Relaxed surfaces of CoSi (P21/c)

Miller indices refer to the conventional cell with roughly a = 4.4 Å, b = 4.4 Å, c = 13.5 Å, beta = 100.7°. A slab's termination, or an adsorbate's site, needn't be the most stable one. Unless it was free, the lattice is the bulk crystal's, which may come from another functional.

A (101) slab (36 Co and 36 Si atoms), relaxed in r2SCAN:
72
Lattice="4.3707 0 0 0 14.9414 0 0 0 24.3509" pbc="T T F"
Si 0.588 0.743 6.996
Co 0.672 8.183 7.166
Si 1.524 13.17 7.151
Co 0.602 3.003 7.342
Co 1.615 5.598 7.263
Si 2.881 8.908 7.289
Si 0.606 10.492 7.282
Si 3.786 6.281 7.423
Co 2.74 1.41 7.478
Si 2.82 3.702 7.496
Co 3.725 13.843 7.59
Co 2.784 11.271 7.667
Si 1.577 7.175 8.932
Si 0.675 4.643 9.037
Co 1.53 14.588 9.005
Co 0.627 12.01 9.092
Si 1.475 2.062 9.208
Co 1.564 9.482 9.191
Si 3.665 0.431 9.288
Co 3.796 7.933 9.409
Co 2.894 5.402 9.494
Si 2.828 12.763 9.459
Co 3.683 2.837 9.588
Si 3.689 10.219 9.573
Co 0.685 6.1 10.902
Si 0.647 13.654 10.884
Co 1.534 3.53 11.017
Si 1.516 11.106 11.012
Co 0.599 1.019 11.089
Si 0.724 8.495 11.171
Si 2.91 6.883 11.252
Co 2.784 14.398 11.322
Si 3.718 4.289 11.398
Co 3.707 11.865 11.398
Si 2.846 1.759 11.53
Co 2.863 9.293 11.515
Si 1.525 5.168 12.821
Co 1.508 12.575 12.836
Si 0.653 2.637 12.953
Co 1.586 7.47 13.029
Co 0.664 10.003 12.953
Si 1.46 0.044 13.099
Si 3.647 13.372 13.18
Co 2.837 3.396 13.334
Co 3.771 5.907 13.262
Si 2.854 10.761 13.338
Co 3.685 0.827 13.449
Si 3.723 8.214 13.467
Co 0.688 4.09 14.763
Si 0.681 11.649 14.778
Co 1.476 1.525 14.857
Si 1.542 9.105 14.892
Co 0.574 13.935 14.942
Si 2.895 4.864 15.143
Si 0.706 6.495 15.063
Co 2.807 12.386 15.16
Si 3.696 2.284 15.314
Co 2.841 7.28 15.346
Co 3.743 9.858 15.259
Si 2.793 14.693 15.419
Co 1.587 10.597 16.684
Co 0.646 8.025 16.761
Si 0.584 0.646 16.928
Si 1.551 3.224 16.855
Co 1.631 5.516 16.873
Co 3.768 3.923 17.009
Co 2.756 1.328 17.088
Si 3.765 11.376 17.069
Si 1.49 12.96 17.062
Si 2.847 8.698 17.2
Co 3.699 13.685 17.185
Si 3.782 6.183 17.355

A (012) slab (36 Co and 36 Si atoms), relaxed in r2SCAN:
72
Lattice="4.3593 0 0 -1.8506 15.8899 0 0 0 26.6633" pbc="T T F"
Si 0.143 7.555 7.142
Co 2.327 7.813 7.801
Si 1.123 9.73 8.096
Co 1.013 5.637 8.318
Si 0.267 13.575 8.327
Co -1.036 10.052 8.824
Si 3.176 5.873 8.864
Co 2.421 13.987 8.989
Co 1.108 11.641 9.336
Si -0.747 15.848 9.276
Si 1.876 3.735 9.378
Co 0.134 7.819 9.381
Si -1.108 12.069 9.906
Co 3.226 0.291 10.029
Si 2.377 8.344 9.991
Co -0.249 4.194 10.13
Co 1.089 1.887 10.472
Si 1.072 6.042 10.504
Si 0.23 9.823 10.641
Co 0.173 13.897 10.596
Si 3.299 2.263 11.129
Si 2.395 14.475 11.203
Co 3.207 6.451 11.256
Co 2.369 10.329 11.331
Co 1.976 4.117 11.679
Si 1.07 12.149 11.692
Co 1.11 7.962 11.83
Si 0.152 15.858 11.858
Si -0.246 4.616 12.37
Co 4.222 0.517 12.538
Co -1.068 12.598 12.469
Si 3.245 8.371 12.571
Si 1.126 2.344 12.845
Co 0.174 10.259 12.888
Si 1.946 6.06 13.093
Co 1.12 14.046 13.069
Co 3.239 2.784 13.594
Si 2.413 10.771 13.57
Co -0.174 6.572 13.775
Si -1.126 14.487 13.818
Co 1.988 0.424 14.125
Si 1.114 8.46 14.092
Co 1.068 4.233 14.194
Si 0.246 12.214 14.293
Si 4.207 0.972 14.805
Co 3.249 8.869 14.833
Si 3.29 4.682 14.971
Co 2.383 12.714 14.985
Co 1.99 6.502 15.333
Co 1.152 10.38 15.407
Si 1.964 2.356 15.46
Si 1.061 14.568 15.535
Si -0.23 7.008 16.022
Co -0.173 2.934 16.068
Si -1.072 10.789 16.16
Co -1.089 14.943 16.191
Co 0.249 12.637 16.533
Co 2.983 0.65 16.634
Si 1.982 8.487 16.672
Si 1.108 4.762 16.757
Co 3.251 5.19 17.327
Co -0.134 9.012 17.282
Si 2.483 13.096 17.285
Si 0.747 0.982 17.388
Co 1.938 2.844 17.674
Co 1.036 6.779 17.839
Si 1.183 10.957 17.799
Si -0.267 3.256 18.336
Co -1.013 11.194 18.345
Si 3.236 7.101 18.568
Co 2.033 9.018 18.862
Si -0.143 9.276 19.521
